Relaxed structures from a DFT study of interstitial Cl in amorphous Ga-Zn oxide (Ga:Zn = 1:1)

They can include metastable forms and reference structures, such as a clean host or a free molecule. Learned potentials proposed many of the starting structures, and made any amorphous part.

A periodic cell (ClGa36O90Zn36, charge -1), relaxed in r2SCAN:
163
Lattice="12.6973 0 0 0 12.6973 0 0 0 12.6973" pbc="T T T"
O 8.056 1.016 0.098
O 5.438 1.05 0.072
Zn 7.059 7.336 0.135
O 0.441 7.234 0.233
Zn 6.719 2.479 0.515
Zn 3.642 0.974 0.644
O 2.971 11.855 0.886
Ga 0.544 5.506 0.983
O 7.22 11.308 0.969
Zn 11.973 8.723 1.24
O 10.334 12.396 1.344
O 7.861 8.49 1.472
Ga 8.476 12.621 1.532
Ga 11.313 1.425 1.565
Zn 10.013 4.635 1.56
O 5.827 6.233 1.566
Zn 1.27 11.568 1.644
O 3.124 8.21 1.753
O 0.433 1.602 1.93
O 1.845 4.76 2.089
O 11.765 5.367 2.094
O 0.564 9.856 2.134
Zn 1.943 2.855 2.212
O 7.008 3.374 2.204
Ga 6.888 9.86 2.172
O 10.31 2.827 2.297
O 3.333 1.59 2.429
O 8.662 5.798 2.388
Ga 6.912 5.168 2.621
O 10.742 7.983 2.575
Zn 4.666 7.418 2.658
Ga 8.946 7.621 2.67
Ga 1.818 8.742 2.894
O 7.885 0.716 3.063
O 5.578 9.061 3.181
O 0.88 7.183 3.321
Ga 11.772 6.668 3.382
O 7.969 10.645 3.43
O 4.908 11.811 3.467
Ga 3.594 0.361 3.743
Ga 7.452 2.394 3.678
Ga 2.079 5.68 3.684
O 1.819 12.242 3.679
O 11.218 0.816 3.765
Zn 0.469 0.984 3.797
Zn 6.725 12.138 3.925
Ga 10.423 2.491 4.11
O 3.57 6.643 4.165
Cl 3.557 3.672 4.333
Zn 4.402 10.102 4.303
O 6.415 5.242 4.37
O 2.473 9.62 4.404
O 8.384 7.997 4.453
O 8.809 3.029 4.745
Zn 10.666 11.973 4.834
O 0.953 5.154 5.04
Ga 1.403 10.979 4.972
O 6.309 2.181 5.106
O 11.189 6.48 5.082
Ga 8.14 9.864 5.094
O 1.263 1.931 5.236
O 12.342 10.943 5.271
Zn 7.181 6.619 5.42
O 11.446 3.301 5.472
O 9.898 10.253 5.488
O 3.932 0.517 5.587
Zn 5.529 3.954 5.553
Ga 0.597 3.531 5.761
O 7.133 11.594 5.765
Zn 9.774 7.526 5.875
Ga 3.831 6.458 5.988
O 9.734 0.477 6.09
Zn 5.713 0.616 6.21
Zn 0.298 6.681 6.171
O 5.474 7.259 6.306
O 4.502 10.01 6.337
Zn 10.452 4.886 6.408
Zn 2.413 1.144 6.539
O 8.749 5.979 6.48
Ga 11.424 9.777 6.502
Zn 7.922 2.735 6.57
O 2.27 7.052 6.724
O 7.539 9.054 6.767
O 1.832 11.703 6.783
Zn 10.884 1.787 6.861
Ga 8.34 12.385 6.934
O 4.101 4.836 6.994
O 12.596 8.442 7.003
Ga 5.729 8.881 7.114
O 6.698 4.082 7.354
O 7.153 1.043 7.502
O 9.686 3.223 7.465
Ga 3.329 10.763 7.523
O 0.962 3.719 7.559
O 10.127 8.459 7.616
O 12.449 1.078 7.663
O 11.674 5.923 7.684
O 11.45 11.047 7.838
Ga 0.254 12.051 7.832
Zn 8.019 5.564 8.149
Zn 2.843 3.728 8.239
Ga 8.669 9.405 8.231
O 8.65 11.253 8.306
O 2.653 1.672 8.403
Ga 5.396 4.932 8.351
Ga 2.26 7.737 8.395
Ga 11.67 7.665 8.573
O 2.425 9.558 8.561
O 4.379 11.854 8.58
Zn 0.515 2.285 8.916
Zn 0.114 5.017 8.931
O 6.409 6.334 8.946
O 5.743 9.141 8.961
Ga 9.692 3.287 9.286
O 3.743 7.05 9.29
O 0.873 6.97 9.401
Ga 3.702 0.608 9.502
Zn 7.035 1.175 9.454
O 4.32 4.203 9.675
O 8.835 4.843 9.718
Zn 11.274 10.819 9.739
O 0.505 11.746 9.696
Zn 5.584 10.853 9.828
O 8.807 1.833 9.929
O 11.479 3.496 9.85
Ga 5.434 7.563 9.916
O 12.156 9.106 9.921
O 5.188 1.598 9.953
O 1.685 4.311 9.951
O 8.712 9.325 10.067
Zn 1.26 9.894 10.083
O 10.904 6.915 10.338
Zn 8.596 11.252 10.292
Zn 2.964 5.718 10.418
O 6.964 12.161 10.521
O 0.731 1.832 10.807
O 2.814 12.476 10.944
O 10.28 11.907 11.035
Ga 4.793 2.996 11.084
Ga 9.61 5.767 11.082
Zn 12.616 7.508 11.117
Ga 0.971 0.073 11.186
Zn 9.789 8.516 11.435
Zn 9.509 1.108 11.536
Ga 1.712 3.28 11.468
O 2.326 9.472 11.635
Ga 11.532 3.369 11.719
O 5.537 7.327 11.693
O 5.109 10.836 11.733
O 3.249 2.62 12.101
O 8.755 7.008 12.051
Ga 3.334 10.935 12.075
O 5.891 3.939 12.164
O 10.214 4.518 12.297
O 3.01 5.947 12.289
Ga 6.297 12.227 12.295
O 11.093 1.758 12.424
O 0.385 4.092 12.463
Zn 4.891 5.589 12.625
O 10.882 9.589 12.618
Ga 11.096 11.395 12.647
O 0.169 11.954 12.626
Zn 2.557 7.802 12.67

A periodic cell (ClGa36O90Zn36, charge -1), relaxed in HSE06:
163
Lattice="12.6973 0 0 0 12.6973 0 0 0 12.6973" pbc="T T T"
O 5.445 1.033 0.085
O 8.055 1.015 0.092
Zn 7.068 7.334 0.134
O 0.438 7.227 0.231
Zn 6.71 2.478 0.512
Zn 3.655 0.976 0.661
O 2.965 11.86 0.876
Ga 0.54 5.506 0.984
O 7.225 11.307 0.974
Zn 11.962 8.726 1.246
O 10.332 12.412 1.335
O 7.863 8.487 1.479
Ga 8.475 12.629 1.52
Ga 11.316 1.44 1.568
Zn 10.018 4.639 1.566
O 5.829 6.229 1.565
Zn 1.274 11.552 1.636
O 3.108 8.205 1.765
O 0.425 1.629 1.945
O 1.839 4.774 2.092
O 11.768 5.376 2.096
O 0.564 9.849 2.139
Zn 1.948 2.866 2.228
O 7.009 3.372 2.207
Ga 6.893 9.855 2.17
O 10.315 2.833 2.309
O 3.332 1.592 2.44
O 8.655 5.8 2.385
Ga 6.909 5.163 2.616
O 10.736 7.974 2.579
Zn 4.661 7.418 2.654
Ga 8.943 7.618 2.677
Ga 1.81 8.739 2.906
O 7.881 0.715 3.049
O 5.566 9.07 3.157
O 0.873 7.188 3.344
Ga 11.771 6.669 3.387
O 7.96 10.631 3.439
O 4.902 11.821 3.48
Ga 7.452 2.387 3.674
Ga 2.071 5.684 3.689
O 1.818 12.245 3.689
Ga 3.591 0.366 3.753
O 11.216 0.815 3.767
Zn 0.467 0.985 3.799
Zn 6.729 12.131 3.909
Ga 10.423 2.484 4.115
O 3.567 6.632 4.167
Cl 3.534 3.676 4.336
Zn 4.401 10.106 4.297
O 6.414 5.242 4.362
O 2.468 9.628 4.402
O 8.382 7.994 4.456
O 8.807 3.004 4.746
Zn 10.673 11.97 4.841
O 0.946 5.15 5.038
Ga 1.404 10.982 4.975
O 6.304 2.178 5.094
O 11.187 6.481 5.081
Ga 8.15 9.86 5.097
O 1.254 1.937 5.24
O 12.345 10.934 5.272
Zn 7.181 6.611 5.422
O 11.442 3.296 5.475
Zn 5.526 3.949 5.535
O 9.905 10.24 5.488
O 3.931 0.53 5.59
Ga 0.59 3.533 5.764
O 7.133 11.619 5.759
Zn 9.77 7.518 5.879
Ga 3.832 6.461 5.985
O 9.745 0.472 6.097
Zn 5.723 0.61 6.199
Zn 0.295 6.682 6.171
O 5.472 7.267 6.304
O 4.504 10.01 6.343
Zn 10.452 4.888 6.415
Zn 2.408 1.141 6.535
O 8.745 5.978 6.489
Ga 11.431 9.779 6.506
Zn 7.922 2.738 6.573
O 2.275 7.051 6.723
O 7.537 9.076 6.767
O 1.829 11.694 6.788
Zn 10.887 1.785 6.867
Ga 8.339 12.397 6.928
O 4.102 4.837 6.98
O 12.591 8.44 7.007
Ga 5.731 8.882 7.116
O 6.692 4.08 7.35
O 7.16 1.049 7.505
O 9.689 3.221 7.476
Ga 3.328 10.755 7.525
O 0.96 3.717 7.559
O 10.131 8.463 7.613
O 12.451 1.071 7.674
O 11.677 5.93 7.685
O 11.462 11.042 7.84
Ga 0.258 12.049 7.839
Zn 2.842 3.724 8.238
Zn 8.009 5.548 8.156
Ga 8.684 9.423 8.217
Ga 5.388 4.929 8.337
O 8.656 11.264 8.293
O 2.657 1.666 8.403
Ga 2.262 7.729 8.391
Ga 11.671 7.667 8.571
O 2.426 9.546 8.552
O 4.364 11.842 8.592
Zn 0.53 2.278 8.917
Zn 0.11 5.011 8.931
O 6.398 6.325 8.934
O 5.741 9.131 8.96
Ga 9.694 3.289 9.293
O 3.743 7.045 9.285
O 0.888 6.958 9.404
Ga 3.7 0.604 9.503
Zn 7.035 1.175 9.459
O 4.32 4.199 9.659
O 8.845 4.846 9.721
Zn 11.289 10.811 9.742
O 0.509 11.74 9.698
Zn 5.579 10.843 9.833
O 8.806 1.845 9.942
O 11.475 3.502 9.861
Ga 5.432 7.552 9.908
O 12.167 9.096 9.919
O 5.181 1.594 9.96
O 1.686 4.295 9.95
O 8.738 9.345 10.049
Zn 1.271 9.889 10.078
O 10.907 6.915 10.333
Zn 8.604 11.268 10.275
Zn 2.948 5.719 10.411
O 6.963 12.153 10.525
O 0.731 1.823 10.81
O 2.808 12.47 10.936
O 10.287 11.908 11.035
Ga 4.779 3 11.072
Ga 9.615 5.774 11.081
Zn 12.617 7.495 11.111
Ga 0.972 0.067 11.186
Zn 9.79 8.524 11.425
Zn 9.517 1.113 11.541
Ga 1.705 3.27 11.466
O 2.332 9.479 11.637
Ga 11.531 3.385 11.725
O 5.556 7.321 11.679
O 5.107 10.837 11.737
O 8.758 7.018 12.035
O 3.245 2.618 12.091
Ga 3.336 10.941 12.072
O 5.88 3.929 12.152
O 10.221 4.536 12.299
O 3.02 5.959 12.275
Ga 6.3 12.218 12.297
O 11.091 1.781 12.433
O 0.39 4.099 12.457
Zn 4.899 5.594 12.618
O 10.883 9.601 12.618
Ga 11.094 11.403 12.648
O 0.164 11.962 12.626
Zn 2.554 7.805 12.681
